Relaxed surfaces of CuRh7Ge8 (Cm)

Miller indices refer to the conventional cell with roughly a = 11.2 Å, b = 6.8 Å, c = 6.3 Å, beta = 90.1°. A slab's termination, or an adsorbate's site, needn't be the most stable one. Unless it was free, the lattice is the bulk crystal's, which may come from another functional.

A (021) slab (3 Cu, 24 Ge and 21 Rh atoms), relaxed in RPBE with the first 28 atoms held:
48
Lattice="9.2407 0 0 2.3421 8.9554 0 0 0 22.5218" pbc="T T F"
Ge 2.372 0.531 6.137
Ge 5.766 2.244 6.192
Ge 2.324 6.68 6.239
Ge 8.223 5.033 6.258
Rh 8.104 2.659 6.841
Cu 3.418 2.791 6.843
Rh 4.669 7.149 6.845
Rh 9.247 7.207 6.852
Rh 0.159 0.06 7.101
Rh 4.606 0.267 7.097
Rh 5.944 4.514 7.081
Rh 1.3 4.586 7.072
Ge 7.064 0.527 7.853
Ge 1.079 2.264 7.931
Ge 3.665 5.017 7.915
Ge 6.906 6.804 7.867
Ge 7.18 3.31 9.029
Ge 9.646 6.072 8.984
Ge 3.735 7.835 9.012
Ge 3.892 1.623 9.071
Cu 10.681 8.304 9.84
Rh 4.876 3.792 9.857
Rh 9.517 3.764 9.865
Rh 6.063 8.238 9.853
Rh 7.345 5.652 10.129
Rh 6.23 1.135 10.154
Rh 1.578 1.193 10.185
Rh 2.645 5.758 10.164
Ge 5.039 6.13 10.928
Ge 8.524 1.661 11.014
Ge 2.556 3.398 10.994
Ge 8.258 7.814 11.036
Ge 5.3 2.659 12.104
Ge 8.586 4.449 12.12
Ge 5.129 8.883 12.135
Ge 1.932 7.14 12.21
Rh 0.482 0.42 12.925
Rh 5.176 0.334 12.973
Rh 1.721 4.812 12.96
Cu 6.313 4.863 12.952
Rh 2.98 2.236 13.137
Rh 7.531 2.328 13.165
Rh 4.218 6.655 13.193
Rh 8.762 6.711 13.152
Ge 9.895 2.738 13.785
Ge 9.807 8.884 13.792
Ge 3.952 4.35 13.87
Ge 6.479 7.256 13.856

A (021) slab (3 Cu, 24 Ge and 21 Rh atoms), relaxed in RPBE with the first 28 atoms held:
48
Lattice="9.2407 0 0 2.3421 8.9554 0 0 0 22.5218" pbc="T T F"
Ge 3.959 4.351 6.147
Ge 9.907 2.748 6.237
Ge 6.495 7.264 6.159
Ge 9.818 8.894 6.224
Rh 7.538 2.34 6.842
Rh 4.227 6.662 6.805
Rh 2.989 2.239 6.891
Rh 8.781 6.716 6.855
Rh 5.191 0.334 7.06
Rh 0.491 0.43 7.095
Rh 1.734 4.816 7.07
Cu 6.321 4.869 7.06
Ge 1.948 7.148 7.808
Ge 5.31 2.664 7.917
Ge 8.593 4.461 7.9
Ge 5.137 8.886 7.887
Ge 8.508 1.678 8.997
Ge 2.565 3.387 9.041
Ge 8.285 7.785 8.984
Ge 5.028 6.132 9.069
Rh 1.578 1.193 9.837
Rh 6.23 1.135 9.868
Rh 7.345 5.652 9.893
Rh 2.645 5.758 9.858
Rh 4.876 3.792 10.165
Rh 9.517 3.764 10.157
Rh 6.063 8.238 10.169
Cu 10.681 8.304 10.182
Ge 3.895 1.61 10.893
Ge 7.163 3.328 10.993
Ge 9.644 6.055 11.013
Ge 3.729 7.831 10.985
Ge 1.084 2.269 12.089
Ge 3.669 5.023 12.105
Ge 7.073 0.532 12.164
Ge 6.914 6.806 12.153
Rh 0.164 0.064 12.905
Rh 4.612 0.275 12.897
Rh 5.944 4.52 12.943
Rh 1.305 4.59 12.938
Cu 3.429 2.789 13.14
Rh 9.253 7.206 13.147
Rh 8.106 2.664 13.171
Rh 4.672 7.156 13.157
Ge 5.768 2.246 13.818
Ge 8.23 5.037 13.757
Ge 2.329 6.686 13.77
Ge 2.382 0.538 13.859

A (021) slab with H added as an adsorbate (3 Cu, 24 Ge, 1 H and 21 Rh atoms), relaxed in RPBE with the first 28 atoms held:
49
Lattice="9.2407 0 0 2.3421 8.9554 0 0 0 22.5218" pbc="T T F"
Ge 2.372 0.531 6.137
Ge 5.766 2.244 6.192
Ge 2.324 6.68 6.239
Ge 8.223 5.033 6.258
Rh 8.104 2.659 6.841
Cu 3.418 2.791 6.843
Rh 4.669 7.149 6.845
Rh 9.247 7.207 6.852
Rh 0.159 0.06 7.101
Rh 4.606 0.267 7.097
Rh 5.944 4.514 7.081
Rh 1.3 4.586 7.072
Ge 7.064 0.527 7.853
Ge 1.079 2.264 7.931
Ge 3.665 5.017 7.915
Ge 6.906 6.804 7.867
Ge 7.18 3.31 9.029
Ge 9.646 6.072 8.984
Ge 3.735 7.835 9.012
Ge 3.892 1.623 9.071
Cu 10.681 8.304 9.84
Rh 4.876 3.792 9.857
Rh 9.517 3.764 9.865
Rh 6.063 8.238 9.853
Rh 7.345 5.652 10.129
Rh 6.23 1.135 10.154
Rh 1.578 1.193 10.185
Rh 2.645 5.758 10.164
Ge 5.043 6.129 10.929
Ge 8.522 1.654 11.011
Ge 2.561 3.393 10.965
Ge 8.27 7.801 11.038
Ge 5.25 2.632 12.099
Ge 8.516 4.433 12.091
Ge 5.095 8.856 12.132
Ge 1.906 7.133 12.174
Rh 5.144 0.293 12.945
Rh 0.446 0.393 12.922
Rh 1.617 4.828 13.036
Cu 6.258 4.827 12.96
Rh 2.91 2.225 13.103
Rh 7.484 2.304 13.151
Rh 4.179 6.625 13.18
Rh 8.73 6.686 13.249
Ge 9.84 2.701 13.79
Ge 9.772 8.869 13.801
Ge 3.896 4.319 13.858
Ge 6.434 7.23 13.879
H 9.889 5.673 14.208

A (021) slab with H added as an adsorbate (3 Cu, 24 Ge, 1 H and 21 Rh atoms), relaxed in RPBE with the first 28 atoms held:
49
Lattice="9.2407 0 0 2.3421 8.9554 0 0 0 22.5218" pbc="T T F"
Ge 3.959 4.351 6.147
Ge 9.907 2.748 6.237
Ge 6.495 7.264 6.159
Ge 9.818 8.894 6.224
Rh 7.538 2.34 6.842
Rh 4.227 6.662 6.805
Rh 2.989 2.239 6.891
Rh 8.781 6.716 6.855
Rh 5.191 0.334 7.06
Rh 0.491 0.43 7.095
Rh 1.734 4.816 7.07
Cu 6.321 4.869 7.06
Ge 1.948 7.148 7.808
Ge 5.31 2.664 7.917
Ge 8.593 4.461 7.9
Ge 5.137 8.886 7.887
Ge 8.508 1.678 8.997
Ge 2.565 3.387 9.041
Ge 8.285 7.785 8.984
Ge 5.028 6.132 9.069
Rh 1.578 1.193 9.837
Rh 6.23 1.135 9.868
Rh 7.345 5.652 9.893
Rh 2.645 5.758 9.858
Rh 4.876 3.792 10.165
Rh 9.517 3.764 10.157
Rh 6.063 8.238 10.169
Cu 10.681 8.304 10.182
Ge 3.896 1.607 10.905
Ge 7.166 3.319 10.968
Ge 9.651 6.048 11.022
Ge 3.735 7.821 10.986
Ge 1.093 2.267 12.089
Ge 3.656 4.998 12.085
Ge 6.934 6.83 12.135
Ge 7.083 0.53 12.159
Rh 0.185 0.043 12.876
Rh 4.621 0.281 12.916
Rh 1.315 4.587 12.952
Rh 5.924 4.586 13.045
Rh 8.107 2.691 13.145
Cu 3.43 2.777 13.155
Rh 4.69 7.144 13.244
Rh 9.263 7.209 13.154
Ge 5.781 2.255 13.8
Ge 8.252 5.045 13.778
Ge 2.334 6.682 13.787
Ge 2.38 0.54 13.884
H 5.317 5.724 14.19

A (021) slab with H added as an adsorbate (3 Cu, 24 Ge, 1 H and 21 Rh atoms), relaxed in RPBE with the first 28 atoms held:
49
Lattice="9.2407 0 0 2.3421 8.9554 0 0 0 22.5218" pbc="T T F"
Ge 2.372 0.531 6.137
Ge 5.766 2.244 6.192
Ge 2.324 6.68 6.239
Ge 8.223 5.033 6.258
Rh 8.104 2.659 6.841
Cu 3.418 2.791 6.843
Rh 4.669 7.149 6.845
Rh 9.247 7.207 6.852
Rh 0.159 0.06 7.101
Rh 4.606 0.267 7.097
Rh 5.944 4.514 7.081
Rh 1.3 4.586 7.072
Ge 7.064 0.527 7.853
Ge 1.079 2.264 7.931
Ge 3.665 5.017 7.915
Ge 6.906 6.804 7.867
Ge 7.18 3.31 9.029
Ge 9.646 6.072 8.984
Ge 3.735 7.835 9.012
Ge 3.892 1.623 9.071
Cu 10.681 8.304 9.84
Rh 4.876 3.792 9.857
Rh 9.517 3.764 9.865
Rh 6.063 8.238 9.853
Rh 7.345 5.652 10.129
Rh 6.23 1.135 10.154
Rh 1.578 1.193 10.185
Rh 2.645 5.758 10.164
Ge 5.042 6.115 10.906
Ge 8.518 1.663 11.011
Ge 2.559 3.407 10.977
Ge 8.262 7.814 11.019
Ge 5.254 2.683 12.149
Ge 8.583 4.431 12.131
Ge 5.095 8.846 12.14
Ge 1.902 7.111 12.236
Rh 5.152 0.321 12.945
Rh 0.449 0.407 12.907
Cu 6.289 4.85 12.924
Rh 1.721 4.774 12.955
Rh 2.939 2.205 13.053
Rh 4.188 6.605 13.136
Rh 8.733 6.702 13.124
Rh 7.516 2.326 13.154
Ge 9.888 2.724 13.804
Ge 6.437 7.231 13.834
Ge 9.773 8.878 13.786
Ge 3.94 4.311 14.037
H 4.32 3.988 15.526
